Relaxed point defects in MgSbBiO6 (P42nm)

Each is one defect in a periodic cell, named by the atoms that it adds and removes. Nearby atoms may have rearranged, and its site needn't be the most stable one. Unless it was free, the lattice is the bulk crystal's, which may come from another functional.

Mg in place of one Sb atom (Bi8Mg9O48Sb7, charge -3), loosely relaxed in r2SCAN:
72
Lattice="-9.514 0 0 0 -9.514 0 -4.757 -4.757 9.5108" pbc="T T T"
O -0.903 -8.599 1.532
O -8.61 -0.915 1.53
O -5.634 -8.634 1.58
Bi -7.186 -7.187 1.594
Bi -2.332 -7.183 1.555
O -3.849 -5.667 1.583
O -8.639 -5.643 1.582
O -0.876 -3.876 1.581
O -5.665 -3.848 1.583
Bi -7.184 -2.332 1.555
Bi -2.327 -2.328 1.59
O -3.874 -0.879 1.582
Mg -9.516 -9.517 3.125
Sb -4.757 -9.514 3.12
O -6.147 -6.146 3.148
Sb -9.515 -4.759 3.12
Sb -4.756 -4.757 3.114
O -3.364 -3.369 3.146
O -10.965 -10.968 3.17
O -6.126 -10.948 3.165
O -8.051 -8.071 3.172
O -3.385 -8.083 3.167
O -10.95 -6.125 3.167
O -8.078 -3.392 3.167
O -3.837 -10.443 4.64
O -5.676 -8.589 4.642
O -8.589 -5.681 4.641
O -3.831 -5.685 4.641
O -10.438 -3.837 4.642
O -5.682 -3.83 4.642
Mg -7.158 -11.87 4.716
O -8.553 -10.475 4.688
O -10.473 -8.556 4.687
Mg -11.869 -7.16 4.717
Mg -7.14 -7.143 4.702
Mg -2.372 -2.374 4.701
Bi -9.513 -9.516 6.188
Bi -4.756 -9.516 6.306
Bi -9.513 -4.759 6.307
Bi -4.756 -4.759 6.313
O -11.027 -11.026 6.368
O -6.216 -11.027 6.361
O -8.002 -8.002 6.369
O -3.298 -8.003 6.36
O -11.027 -6.216 6.36
O -6.244 -6.244 6.357
O -8.001 -3.299 6.36
O -3.269 -3.272 6.355
O -10.478 -13.306 7.914
O -5.733 -13.293 7.913
Sb -11.886 -11.889 7.892
Sb -7.157 -11.873 7.891
O -13.306 -10.482 7.915
O -8.561 -10.469 7.884
O -10.467 -8.56 7.883
O -5.721 -8.549 7.913
Sb -11.871 -7.158 7.89
Sb -7.141 -7.143 7.896
O -13.293 -5.736 7.915
O -8.548 -5.723 7.915
O -12.82 -12.823 9.359
O -8.096 -12.794 9.369
O -10.987 -10.987 9.429
O -6.237 -10.931 9.368
Mg -9.515 -9.515 9.45
O -12.791 -8.1 9.368
O -8.043 -8.045 9.428
O -10.932 -6.236 9.369
O -6.207 -6.204 9.359
Mg -4.758 -9.515 9.467
Mg -9.514 -4.758 9.468
Mg -4.757 -4.755 9.502

Mg in place of one Sb atom (Bi8Mg9O48Sb7, charge -2, atomic moments summing to 0.8 μB), loosely relaxed in r2SCAN:
72
Lattice="-9.514 0 0 0 -9.514 0 -4.757 -4.757 9.5108" pbc="T T T"
O -0.906 -8.603 1.533
O -8.607 -0.912 1.533
O -5.645 -8.638 1.589
Bi -7.174 -7.174 1.582
Bi -2.337 -7.177 1.554
O -8.64 -5.651 1.59
O -3.85 -5.666 1.587
O -5.663 -3.85 1.586
O -0.874 -3.867 1.589
Bi -7.176 -2.339 1.553
Bi -2.341 -2.342 1.583
O -3.866 -0.877 1.589
Mg -9.514 -9.515 3.098
Sb -4.756 -9.515 3.127
O -6.152 -6.153 3.145
Sb -9.514 -4.758 3.127
Sb -4.756 -4.758 3.113
O -3.359 -3.364 3.146
O -10.953 -10.956 3.181
O -6.135 -10.942 3.167
O -8.07 -8.078 3.181
O -3.378 -8.088 3.168
O -10.943 -6.134 3.169
O -8.084 -3.382 3.167
O -3.833 -10.442 4.64
O -5.681 -8.59 4.641
O -8.588 -5.684 4.64
O -3.834 -5.682 4.639
O -10.437 -3.832 4.642
O -5.679 -3.834 4.639
O -8.566 -10.463 4.67
O -10.461 -8.566 4.669
Mg -7.129 -7.132 4.708
Mg -2.368 -7.146 4.712
Mg -7.145 -2.37 4.712
Mg -2.382 -2.385 4.708
Bi -9.514 -9.515 6.238
Bi -4.756 -9.516 6.306
Bi -9.512 -4.76 6.306
Bi -4.756 -4.758 6.312
O -11.019 -11.018 6.359
O -6.23 -11.017 6.353
O -8.01 -8.012 6.357
O -3.283 -8.014 6.354
O -11.016 -6.231 6.354
O -6.245 -6.245 6.358
O -8.011 -3.286 6.353
O -3.268 -3.271 6.359
O -10.479 -13.305 7.91
O -5.732 -13.295 7.91
Sb -11.887 -11.89 7.893
Sb -7.151 -11.878 7.889
O -13.305 -10.483 7.912
O -8.558 -10.472 7.89
O -10.469 -8.557 7.891
O -5.723 -8.549 7.91
Sb -11.877 -7.152 7.889
Sb -7.14 -7.142 7.891
O -13.295 -5.734 7.911
O -8.547 -5.725 7.912
O -12.819 -12.822 9.369
O -8.094 -12.794 9.37
O -10.982 -10.982 9.419
O -6.236 -10.932 9.369
O -12.793 -8.097 9.37
O -8.045 -8.047 9.418
O -10.934 -6.234 9.37
O -6.21 -6.209 9.368
Mg -9.513 -9.515 9.459
Mg -4.758 -9.516 9.468
Mg -9.513 -4.757 9.469
Mg -4.759 -4.757 9.497

Bi in place of one O atom (Bi9Mg8O47Sb8, charge +1), loosely relaxed in r2SCAN:
72
Lattice="-9.514 0 0 0 -9.514 0 -4.757 -4.757 9.5108" pbc="T T T"
Mg -9.497 -9.431 0
Mg -4.774 -4.677 0.014
O -1.341 -1.431 0.024
Bi -7.257 -2.417 1.512
O -5.686 -8.667 1.608
O -1.088 -8.737 1.606
Bi -2.491 -7.169 1.597
Bi -7.02 -7.032 1.559
O -8.523 -5.542 1.613
O -5.813 -3.971 1.609
O -0.961 -3.891 1.568
Bi -2.402 -2.382 1.621
O -8.665 -0.88 1.559
O -3.813 -0.845 1.551
O -3.901 -5.596 1.653
O -8.26 -8.048 2.889
Sb -9.611 -9.601 3.065
Sb -4.805 -9.64 3.076
O -10.937 -6.157 3.097
Sb -9.561 -4.731 3.086
Sb -4.814 -4.669 3.139
O -6.136 -1.566 3.068
O -10.929 -11.021 3.229
O -8.223 -3.277 3.174
O -3.441 -3.293 3.178
O -3.541 -8.005 3.306
O -6.05 -6.27 3.317
O -3.806 -10.494 4.496
O -8.438 -10.244 4.474
O -5.851 -8.764 4.542
O -10.288 -8.452 4.494
O -8.623 -5.663 4.574
O -10.544 -3.888 4.585
O -5.785 -3.821 4.649
Mg -7.211 -11.833 4.695
Mg -11.664 -7.083 4.704
O -3.817 -5.55 4.681
Mg -2.422 -2.426 4.744
Mg -4.839 -7.173 4.8
Bi -7.87 -7.706 4.908
O -3.395 -7.86 6.233
O -6.121 -6.38 6.314
Bi -9.579 -4.684 6.31
O -8.133 -12.698 6.372
O -3.404 -12.642 6.409
O -6.307 -11.161 6.411
O -11.036 -11.137 6.395
Bi -4.657 -9.781 6.385
O -10.959 -6.281 6.377
Bi -4.84 -4.595 6.369
Bi -9.62 -9.626 6.496
O -8.48 -5.872 7.794
O -5.95 -8.638 7.86
Sb -11.985 -7.113 7.87
O -13.324 -5.616 7.892
O -10.584 -13.395 7.979
O -5.899 -13.409 7.993
Sb -11.901 -11.936 7.988
Sb -7.223 -11.895 7.976
O -13.199 -10.499 8.147
O -8.525 -10.488 8.148
O -10.71 -8.571 8.056
Sb -6.946 -7.023 8.056
O -13.045 -7.954 9.349
O -8.142 -12.886 9.436
O -10.826 -11.03 9.408
O -8.079 -7.961 9.436
O -11.042 -6.231 9.403
O -12.805 -12.8 9.502
O -6.194 -11.082 9.474
Mg -4.829 -9.551 9.493
Mg -9.573 -4.83 9.467

Bi in place of one O atom (Bi9Mg8O47Sb8, charge +3), loosely relaxed in r2SCAN:
72
Lattice="-9.514 0 0 0 -9.514 0 -4.757 -4.757 9.5108" pbc="T T T"
Bi -7.33 -7.281 1.453
O -1.098 -3.936 1.528
Bi -2.539 -2.494 1.457
Bi -7.194 -2.365 1.5
O -3.731 -0.827 1.536
O -8.525 -10.17 1.648
O -5.638 -8.745 1.608
Bi -2.457 -7.095 1.574
O -3.844 -5.527 1.601
O -8.557 -5.378 1.618
O -5.813 -3.948 1.569
O -0.963 -8.648 1.665
Sb -4.752 -9.633 3.048
O -6.114 -11.058 3.114
Sb -9.752 -9.762 3.106
O -10.811 -6.216 3.108
Sb -4.846 -4.694 3.105
Sb -9.584 -4.626 3.053
O -3.539 -3.245 3.125
O -8.339 -3.076 3.126
O -11.008 -1.63 3.134
O -3.462 -8.008 3.28
O -5.931 -6.299 3.338
Bi -7.624 -7.357 4.509
O -3.798 -10.424 4.602
O -8.513 -10.25 4.59
O -5.757 -8.773 4.64
O -10.358 -8.564 4.57
O -8.561 -5.436 4.617
O -10.58 -3.904 4.616
O -5.817 -3.839 4.627
Mg -7.196 -11.856 4.687
Mg -4.734 -7.143 4.734
Mg -11.642 -7.044 4.69
O -3.747 -5.501 4.671
Mg -2.487 -2.47 4.675
O -3.441 -7.918 6.191
O -6.203 -6.426 6.157
O -8.19 -12.621 6.331
O -3.43 -12.62 6.32
O -11.02 -11.11 6.272
Bi -4.743 -9.678 6.343
Bi -9.626 -9.598 6.346
Bi -9.576 -4.668 6.325
Bi -4.848 -4.598 6.318
O -6.236 -11.117 6.368
O -10.928 -6.3 6.362
O -8.234 -7.993 6.467
O -5.813 -8.617 7.839
Sb -11.991 -7.112 7.824
O -13.39 -5.692 7.816
O -8.44 -5.619 7.834
O -10.59 -13.363 7.916
O -5.97 -13.44 7.911
Sb -11.934 -11.906 7.863
Sb -7.227 -11.888 7.912
O -8.579 -10.43 7.935
O -10.723 -8.659 7.859
Sb -7.123 -7.122 7.866
O -13.213 -10.368 7.954
O -13.003 -12.825 9.177
O -8.218 -8.022 9.275
O -12.99 -7.918 9.344
O -10.993 -6.251 9.332
O -8.164 -12.762 9.426
O -11.012 -11.086 9.392
O -6.21 -11.033 9.389
O -6.195 -6.299 9.395
Mg -4.838 -4.76 9.447
Mg -9.654 -9.553 9.462
Mg -4.807 -9.491 9.471
Mg -9.541 -4.773 9.455

Bi in place of one O atom (Bi9Mg8O47Sb8, charge +5), loosely relaxed in r2SCAN:
72
Lattice="-9.514 0 0 0 -9.514 0 -4.757 -4.757 9.5108" pbc="T T T"
Mg -9.509 -9.435 0.014
O -1.3 -1.46 0.027
Bi -7.233 -2.423 1.517
O -5.712 -8.681 1.629
O -1.091 -8.724 1.646
Bi -2.489 -7.149 1.592
Bi -7.024 -7.043 1.562
O -8.507 -5.553 1.628
O -3.908 -5.597 1.637
O -5.812 -3.986 1.59
O -0.983 -3.923 1.581
Bi -2.384 -2.382 1.625
O -8.628 -0.856 1.602
O -3.787 -0.825 1.585
O -8.242 -8.076 2.996
O -6.162 -11.048 3.118
Sb -9.603 -9.593 3.085
Sb -4.801 -9.644 3.098
O -10.852 -6.242 3.117
Sb -9.554 -4.728 3.095
Sb -4.821 -4.668 3.129
O -3.475 -3.255 3.165
O -8.247 -3.246 3.174
O -10.925 -11.009 3.274
O -3.543 -8.019 3.314
O -6.086 -6.302 3.341
O -3.824 -10.451 4.636
O -8.59 -5.587 4.647
O -10.55 -3.926 4.626
O -8.496 -10.263 4.675
O -5.828 -8.787 4.676
O -10.301 -8.52 4.689
Mg -11.685 -7.062 4.713
O -3.804 -5.542 4.674
O -5.801 -3.86 4.654
Mg -2.476 -2.491 4.731
Mg -7.191 -2.372 4.71
Mg -4.819 -7.161 4.752
Bi -7.817 -7.557 4.964
O -3.459 -7.934 6.239
Bi -9.731 -9.767 6.346
O -6.132 -6.407 6.299
Bi -9.597 -4.672 6.338
O -3.426 -12.656 6.421
O -8.202 -12.635 6.383
O -11.047 -11.253 6.352
O -6.189 -11.175 6.391
Bi -4.725 -9.711 6.372
O -10.966 -6.272 6.369
Bi -4.843 -4.607 6.365
O -5.903 -8.665 7.829
O -10.562 -8.575 7.83
Sb -11.979 -7.103 7.85
O -8.484 -5.842 7.766
Sb -7.205 -11.886 7.94
O -8.447 -10.283 7.882
O -13.339 -5.642 7.888
O -10.607 -13.433 7.982
O -5.94 -13.437 7.979
Sb -11.944 -11.971 7.982
O -13.211 -10.423 8.001
Sb -6.928 -7.009 8.052
O -10.877 -11.003 9.348
O -12.948 -8.02 9.318
O -8.213 -12.763 9.405
O -6.245 -11.027 9.433
O -8.045 -7.947 9.398
O -10.975 -6.314 9.379
O -12.87 -12.748 9.504
Mg -4.807 -9.554 9.497
Mg -9.509 -9.421 9.467
Mg -9.555 -4.832 9.482

Bi in place of one O atom (Bi9Mg8O47Sb8, charge +2, atomic moments summing to 0.9 μB), loosely relaxed in r2SCAN:
72
Lattice="-9.514 0 0 0 -9.514 0 -4.757 -4.757 9.5108" pbc="T T T"
Mg -4.77 -4.677 0.009
O -1.335 -1.438 0.012
Bi -7.253 -2.415 1.516
O -5.692 -8.669 1.619
O -1.09 -8.74 1.606
Bi -2.483 -7.167 1.597
Bi -7.018 -7.028 1.554
O -8.519 -5.539 1.617
O -5.807 -3.968 1.609
O -0.965 -3.896 1.572
Bi -2.398 -2.384 1.613
O -8.661 -0.878 1.556
O -3.812 -0.848 1.567
O -3.9 -5.599 1.652
O -8.253 -8.05 2.881
Sb -9.611 -9.606 3.062
Sb -4.804 -9.64 3.086
O -10.933 -6.156 3.104
Sb -9.56 -4.728 3.091
Sb -4.811 -4.666 3.138
O -6.13 -1.564 3.083
O -10.938 -11.021 3.232
O -8.229 -3.271 3.176
O -3.439 -3.283 3.178
O -3.543 -8.014 3.31
O -6.056 -6.272 3.315
O -8.434 -10.236 4.479
O -10.273 -8.444 4.495
O -3.812 -10.481 4.557
O -5.831 -8.786 4.6
O -8.626 -5.647 4.602
O -10.536 -3.892 4.613
Mg -7.214 -11.837 4.699
Mg -11.668 -7.09 4.705
O -3.813 -5.55 4.683
O -5.786 -3.825 4.652
Mg -2.418 -2.433 4.748
Mg -4.85 -7.161 4.787
Bi -7.897 -7.704 4.901
O -3.435 -7.892 6.236
O -6.124 -6.383 6.31
Bi -9.578 -4.692 6.317
O -3.404 -12.645 6.407
O -6.274 -11.154 6.41
O -11.032 -11.14 6.39
Bi -4.685 -9.755 6.377
O -10.954 -6.293 6.378
Bi -4.838 -4.595 6.364
O -8.139 -3.189 6.377
Bi -9.619 -9.629 6.496
O -5.938 -8.655 7.84
O -8.491 -5.867 7.782
Sb -11.986 -7.117 7.877
O -13.324 -5.624 7.881
O -10.575 -13.404 7.969
O -5.903 -13.416 7.984
Sb -11.9 -11.936 7.968
Sb -7.22 -11.9 7.979
Sb -6.938 -7.017 8.038
O -13.22 -10.471 8.089
O -8.514 -10.489 8.14
O -10.717 -8.577 8.051
O -8.143 -12.882 9.444
O -10.848 -11.016 9.39
O -13.045 -7.955 9.354
O -8.064 -7.959 9.409
O -11.041 -6.231 9.406
Mg -14.251 -14.186 9.506
O -12.814 -12.775 9.481
O -6.185 -11.086 9.472
Mg -4.827 -9.551 9.498
Mg -9.572 -4.829 9.478

Bi in place of one O atom (Bi9Mg8O47Sb8, charge +4, atomic moments summing to 0.9 μB), loosely relaxed in r2SCAN:
72
Lattice="-9.514 0 0 0 -9.514 0 -4.757 -4.757 9.5108" pbc="T T T"
Bi -7.128 -7.125 1.432
O -1.052 -3.935 1.529
Bi -2.504 -2.469 1.451
Bi -7.2 -2.36 1.495
O -3.762 -0.817 1.538
O -5.702 -8.753 1.618
Bi -2.462 -7.098 1.569
O -8.57 -5.493 1.638
O -3.865 -5.538 1.595
O -5.834 -3.963 1.561
O -8.524 -10.17 1.661
O -0.97 -8.644 1.672
O -6.116 -11.069 3.114
Sb -9.756 -9.758 3.105
Sb -4.755 -9.652 3.072
O -10.848 -6.203 3.113
Sb -4.833 -4.667 3.093
Sb -9.599 -4.644 3.077
O -3.523 -3.23 3.104
O -8.32 -3.132 3.115
O -11.018 -1.625 3.143
O -3.5 -8.015 3.271
O -5.979 -6.287 3.284
Bi -7.691 -7.426 4.501
O -3.805 -10.429 4.623
O -8.52 -10.256 4.589
O -5.785 -8.778 4.63
O -10.326 -8.536 4.569
O -8.586 -5.488 4.62
O -3.777 -5.509 4.649
O -10.574 -3.899 4.63
O -5.817 -3.844 4.616
Mg -11.661 -7.052 4.693
Mg -4.769 -7.147 4.723
Mg -2.496 -2.48 4.683
Mg -7.206 -2.355 4.687
O -6.208 -6.426 6.142
O -3.463 -7.914 6.191
O -3.43 -12.651 6.337
O -8.188 -12.639 6.335
O -11.029 -11.118 6.267
Bi -9.635 -9.612 6.349
Bi -9.582 -4.679 6.335
Bi -4.867 -4.613 6.319
O -6.239 -11.125 6.364
Bi -4.757 -9.678 6.354
O -10.948 -6.292 6.361
O -8.229 -7.997 6.458
O -10.713 -8.641 7.848
O -5.812 -8.612 7.845
Sb -12.004 -7.112 7.824
O -13.384 -5.672 7.833
O -8.436 -5.621 7.837
O -10.595 -13.363 7.926
O -5.94 -13.418 7.93
Sb -11.934 -11.912 7.854
Sb -7.231 -11.893 7.913
O -8.552 -10.408 7.923
Sb -7.109 -7.108 7.857
O -13.221 -10.392 7.958
O -12.933 -12.78 9.288
O -10.932 -11.026 9.318
O -8.194 -7.999 9.278
O -12.984 -7.946 9.348
O -11 -6.254 9.331
O -8.182 -12.761 9.429
O -6.22 -11.034 9.391
Mg -9.603 -9.488 9.443
O -6.18 -6.279 9.393
Mg -9.542 -4.792 9.443
Mg -4.811 -14.238 9.469
Mg -4.815 -9.516 9.463

Bi in place of one Mg atom (Bi9Mg7O48Sb8, charge +3), loosely relaxed in r2SCAN:
72
Lattice="-9.514 0 0 0 -9.514 0 -4.757 -4.757 9.5108" pbc="T T T"
O -5.64 -8.608 1.589
O -0.894 -8.612 1.622
Bi -7.084 -7.084 1.612
Bi -2.44 -7.078 1.556
O -8.61 -5.645 1.59
O -3.895 -5.622 1.567
O -5.618 -3.895 1.567
O -0.905 -3.873 1.589
Bi -7.076 -2.442 1.554
Bi -2.432 -2.432 1.612
O -8.619 -0.904 1.62
O -3.875 -0.91 1.59
O -10.916 -10.915 3.139
O -6.193 -10.916 3.136
Sb -4.758 -9.516 3.13
O -8.11 -8.12 3.139
O -3.32 -8.12 3.138
O -10.914 -6.193 3.138
Sb -9.515 -4.759 3.13
Sb -4.758 -4.76 3.109
O -8.113 -3.326 3.136
Sb -9.514 -9.517 3.213
O -6.153 -6.157 3.203
O -3.358 -3.366 3.204
O -3.836 -10.445 4.629
O -5.683 -8.592 4.63
O -8.589 -5.683 4.628
O -3.82 -5.699 4.593
O -10.437 -3.832 4.629
O -5.696 -3.82 4.592
O -8.581 -10.451 4.662
O -10.444 -8.583 4.661
Mg -7.143 -7.145 4.715
Mg -2.374 -7.143 4.716
Mg -7.14 -2.377 4.716
Mg -2.373 -2.374 4.714
Bi -4.758 -4.76 6.19
O -10.997 -10.994 6.319
Bi -9.515 -9.517 6.314
Bi -4.757 -9.517 6.3
O -8.035 -8.037 6.319
Bi -9.514 -4.76 6.299
O -6.24 -11.024 6.37
O -3.275 -8.01 6.368
O -11.024 -6.239 6.369
O -6.237 -6.235 6.353
O -8.005 -3.279 6.369
O -3.279 -3.284 6.353
Sb -11.863 -11.865 7.839
Sb -7.166 -7.167 7.839
O -10.483 -13.288 7.907
O -5.724 -13.304 7.867
Sb -7.188 -11.844 7.886
O -13.291 -10.49 7.91
O -8.573 -10.462 7.933
O -10.459 -8.57 7.932
O -5.739 -8.543 7.909
Sb -11.844 -7.187 7.885
O -13.309 -5.73 7.867
O -8.544 -5.742 7.91
O -8.015 -12.851 9.392
O -12.799 -12.809 9.405
O -10.993 -10.989 9.392
O -6.185 -11.013 9.392
O -12.847 -8.019 9.39
O -8.039 -8.04 9.393
O -11.017 -6.181 9.391
O -6.229 -6.225 9.405
Mg -9.515 -9.516 9.46
Mg -4.759 -9.517 9.461
Mg -9.516 -4.758 9.461
Bi -4.758 -4.758 9.459

Bi in place of one Mg atom (Bi9Mg7O48Sb8, charge +1), loosely relaxed in r2SCAN:
72
Lattice="-9.514 0 0 0 -9.514 0 -4.757 -4.757 9.5108" pbc="T T T"
O -5.624 -8.604 1.592
Bi -7.079 -7.082 1.59
Bi -2.422 -7.096 1.567
O -8.608 -5.636 1.592
O -3.891 -5.627 1.567
O -5.628 -3.887 1.569
O -0.911 -3.89 1.592
Bi -7.099 -2.42 1.569
Bi -2.435 -2.437 1.591
O -3.884 -0.911 1.591
O -0.922 -8.589 1.713
O -8.594 -0.924 1.719
O -10.932 -10.919 3.144
Sb -4.756 -9.518 3.131
O -8.107 -8.101 3.144
Sb -9.514 -4.762 3.131
Sb -4.759 -4.758 3.107
O -6.172 -10.919 3.152
Sb -9.516 -9.514 3.228
O -3.345 -8.109 3.154
O -10.925 -6.17 3.155
O -6.157 -6.15 3.197
O -3.365 -3.361 3.198
O -8.11 -3.348 3.153
O -3.829 -10.444 4.629
O -5.681 -8.587 4.625
O -8.589 -5.69 4.629
O -3.815 -5.703 4.569
O -10.443 -3.834 4.625
O -5.699 -3.817 4.57
O -8.585 -10.447 4.679
O -10.445 -8.583 4.681
Mg -7.141 -7.144 4.715
Mg -2.373 -7.144 4.713
Mg -7.143 -2.375 4.712
Mg -2.372 -2.375 4.715
Bi -4.757 -4.761 6.181
O -10.988 -10.995 6.32
O -6.264 -10.988 6.349
Bi -9.514 -9.517 6.328
Bi -4.759 -9.517 6.299
O -8.035 -8.045 6.32
O -3.256 -8.04 6.349
O -10.993 -6.259 6.349
Bi -9.515 -4.759 6.299
O -8.041 -3.256 6.348
O -6.25 -6.256 6.362
O -3.259 -3.269 6.361
O -5.756 -13.272 7.776
O -13.272 -5.761 7.784
O -10.472 -13.285 7.909
Sb -11.847 -11.85 7.854
Sb -7.175 -11.857 7.87
O -13.282 -10.475 7.909
O -8.563 -10.471 7.94
O -10.467 -8.562 7.938
O -5.743 -8.557 7.91
Sb -11.854 -7.177 7.871
Sb -7.182 -7.185 7.856
O -8.558 -5.751 7.909
O -8.007 -12.856 9.387
O -12.739 -12.754 9.402
O -6.178 -11.022 9.387
O -10.948 -10.948 9.387
O -8.081 -8.085 9.389
O -12.85 -8.014 9.391
O -6.28 -6.289 9.403
O -11.02 -6.18 9.391
Mg -9.517 -9.514 9.462
Mg -4.757 -9.518 9.463
Mg -9.514 -4.76 9.462
Bi -4.759 -4.757 9.461

Sb in place of one O atom (Bi8Mg8O47Sb9, charge +1), loosely relaxed in r2SCAN:
72
Lattice="-9.514 0 0 0 -9.514 0 -4.757 -4.757 9.5108" pbc="T T T"
O -0.754 -8.573 1.505
Bi -2.388 -7.195 1.493
O -0.837 -3.715 1.548
Bi -2.474 -2.487 1.472
O -3.854 -0.996 1.539
O -5.43 -8.569 1.623
Bi -7.279 -7.271 1.557
O -3.937 -5.786 1.554
O -8.753 -5.596 1.624
O -5.525 -3.828 1.569
Bi -7.11 -2.465 1.557
O -8.653 -0.971 1.567
Sb -9.706 -9.674 3.008
O -6.089 -10.946 3.07
Sb -4.665 -9.558 3.065
O -1.596 -6.042 3.071
Sb -4.702 -4.829 3.088
Sb -9.651 -4.736 3.071
O -3.278 -3.474 3.124
O -11.054 -10.993 3.179
O -3.155 -8.273 3.157
O -6.276 -5.929 3.256
O -8.039 -3.439 3.293
O -8.248 -10.032 4.287
O -10.089 -8.292 4.29
O -3.883 -10.511 4.615
O -5.655 -8.64 4.64
Sb -7.583 -7.88 4.555
O -3.824 -5.803 4.595
O -10.462 -3.791 4.61
O -5.54 -3.761 4.645
Mg -7.049 -11.63 4.665
Mg -11.803 -7.168 4.659
O -8.802 -5.771 4.655
Mg -7.132 -4.838 4.697
Mg -2.504 -2.48 4.707
O -6.386 -6.154 6.188
O -7.947 -3.412 6.17
O -11.233 -11.16 6.347
Bi -4.688 -9.559 6.342
O -12.604 -8.19 6.309
Bi -4.644 -4.881 6.305
O -3.198 -3.466 6.34
O -6.305 -10.939 6.358
Bi -9.713 -9.673 6.391
O -7.942 -8.144 6.441
O -11.086 -6.258 6.368
Bi -9.682 -4.722 6.354
O -5.729 -13.373 7.814
Sb -7.135 -11.973 7.842
Sb -11.976 -11.972 7.914
O -13.406 -10.577 7.945
O -5.627 -8.426 7.857
Sb -11.879 -7.227 7.925
Sb -7.102 -7.077 7.857
O -13.423 -5.976 7.906
O -8.604 -5.778 7.854
O -10.436 -13.272 7.989
O -8.628 -10.728 7.956
O -10.47 -8.549 8.051
O -12.873 -12.99 9.242
O -8.013 -8.162 9.281
O -7.946 -12.995 9.359
O -11.116 -11.017 9.42
O -6.241 -10.997 9.353
O -12.812 -8.144 9.431
O -11.047 -6.187 9.408
O -6.279 -6.177 9.393
Mg -4.77 -4.833 9.393
Mg -9.552 -9.654 9.46
Mg -4.8 -9.532 9.467
Mg -9.509 -4.804 9.481

Sb in place of one O atom (Bi8Mg8O47Sb9, charge +3), loosely relaxed in r2SCAN:
72
Lattice="-9.514 0 0 0 -9.514 0 -4.757 -4.757 9.5108" pbc="T T T"
Sb -4.512 -2.518 0.057
O -5.553 -3.744 1.428
O -4.105 -0.965 1.397
O -0.882 -8.707 1.612
O -5.675 -8.536 1.623
Bi -2.314 -7.186 1.573
Bi -7.193 -7.139 1.557
O -8.619 -5.69 1.601
O -3.754 -5.627 1.624
O -10.223 -3.941 1.635
Bi -7.358 -2.463 1.643
O -8.756 -0.955 1.611
Bi -2.011 -2.289 1.718
O -6.254 -10.949 3.096
Sb -4.822 -9.563 3.08
O -3.318 -8.243 3.089
O -6.151 -6.048 3.053
Sb -4.662 -4.727 3.14
Sb -9.472 -9.466 3.217
O -8.071 -8.104 3.171
O -10.906 -6.264 3.187
Sb -9.509 -4.866 3.18
O -3.328 -3.334 3.174
O -8.071 -3.466 3.269
O -10.817 -10.849 3.424
O -3.884 -10.511 4.554
O -5.676 -8.605 4.599
Mg -7.074 -7.109 4.63
O -3.805 -5.711 4.636
O -10.456 -3.888 4.64
O -5.642 -3.796 4.597
O -8.484 -10.383 4.687
O -10.348 -8.499 4.717
Mg -2.399 -7.19 4.707
O -8.592 -5.751 4.68
Mg -11.878 -2.379 4.744
Mg -7.129 -2.406 4.742
Bi -4.747 -9.587 6.239
O -6.2 -6.141 6.16
Bi -4.701 -4.684 6.244
O -6.217 -11.056 6.324
Bi -9.451 -9.5 6.324
O -3.233 -8.127 6.329
Bi -9.543 -4.766 6.306
O -3.25 -3.219 6.318
O -10.994 -10.929 6.421
O -7.971 -7.97 6.358
O -11.006 -6.292 6.375
O -8.021 -3.301 6.407
Sb -6.879 -7.039 7.675
Sb -11.994 -7.146 7.824
O -10.535 -13.288 7.88
O -5.686 -13.311 7.884
Sb -11.953 -11.893 7.876
Sb -7.06 -11.9 7.876
O -13.34 -10.495 7.898
O -8.395 -10.386 7.91
O -5.698 -8.577 7.874
O -13.31 -5.716 7.868
O -8.613 -5.881 8.03
O -10.362 -8.421 8.066
O -6.13 -6.207 9.181
O -12.812 -12.865 9.386
O -8.106 -12.691 9.375
O -11.075 -10.998 9.377
O -6.165 -11.008 9.408
O -12.839 -8.06 9.365
O -10.953 -6.243 9.401
Mg -4.746 -4.741 9.435
Mg -9.609 -13.925 9.475
Mg -9.461 -10.114 9.494
Mg -4.743 -9.569 9.464

Sb in place of one O atom (Bi8Mg8O47Sb9, charge +5), loosely relaxed in r2SCAN:
72
Lattice="-9.514 0 0 0 -9.514 0 -4.757 -4.757 9.5108" pbc="T T T"
Mg -9.513 -9.446 0.014
Bi -7.241 -2.418 1.521
O -5.715 -8.676 1.629
Bi -2.494 -7.163 1.594
Bi -7.061 -7.074 1.551
O -8.529 -5.58 1.628
O -5.829 -4.004 1.621
O -0.962 -3.901 1.573
Bi -2.378 -2.368 1.596
O -8.623 -0.84 1.611
O -3.795 -0.82 1.583
O -1.058 -8.701 1.652
O -3.999 -5.672 1.673
O -6.164 -11.051 3.122
Sb -9.595 -9.584 3.112
Sb -4.81 -9.644 3.097
O -8.218 -8.07 3.072
O -10.893 -6.205 3.106
Sb -9.563 -4.732 3.089
O -10.925 -11.009 3.238
Sb -4.805 -4.648 3.151
O -8.227 -3.281 3.177
O -3.441 -3.264 3.155
O -3.546 -8.03 3.319
O -6.185 -6.372 3.444
O -3.848 -10.461 4.633
O -8.619 -5.661 4.645
O -10.519 -3.92 4.634
O -8.526 -10.329 4.652
O -5.847 -8.76 4.683
O -10.383 -8.567 4.655
Mg -11.647 -7.057 4.712
O -3.796 -5.533 4.675
O -5.804 -3.867 4.662
Mg -7.2 -2.377 4.714
Mg -2.425 -2.448 4.729
Sb -7.608 -7.379 4.819
Mg -4.746 -7.18 4.786
O -3.455 -7.942 6.248
Bi -9.656 -9.666 6.316
O -6.172 -6.4 6.252
Bi -9.59 -4.685 6.345
O -8.167 -12.679 6.382
O -3.374 -12.653 6.402
O -11.017 -11.151 6.364
O -6.194 -11.178 6.388
Bi -4.729 -9.722 6.375
O -10.99 -6.252 6.378
Bi -4.819 -4.582 6.377
O -5.883 -8.661 7.831
O -10.546 -8.552 7.841
O -8.498 -5.828 7.79
Sb -7.211 -11.886 7.941
O -8.458 -10.301 7.892
Sb -11.974 -7.109 7.861
O -13.363 -5.67 7.888
O -10.585 -13.406 7.976
O -5.917 -13.415 7.985
Sb -11.906 -11.932 7.959
O -13.233 -10.437 8.009
Sb -6.979 -7.051 8.02
O -12.935 -8.036 9.327
O -8.209 -12.775 9.407
O -10.887 -10.989 9.375
O -6.269 -11.014 9.443
O -8.066 -7.978 9.399
O -10.986 -6.298 9.389
O -12.849 -12.761 9.465
Mg -4.818 -9.552 9.496
Mg -9.529 -9.44 9.477
O -6.094 -6.218 9.486
Mg -9.56 -4.828 9.481
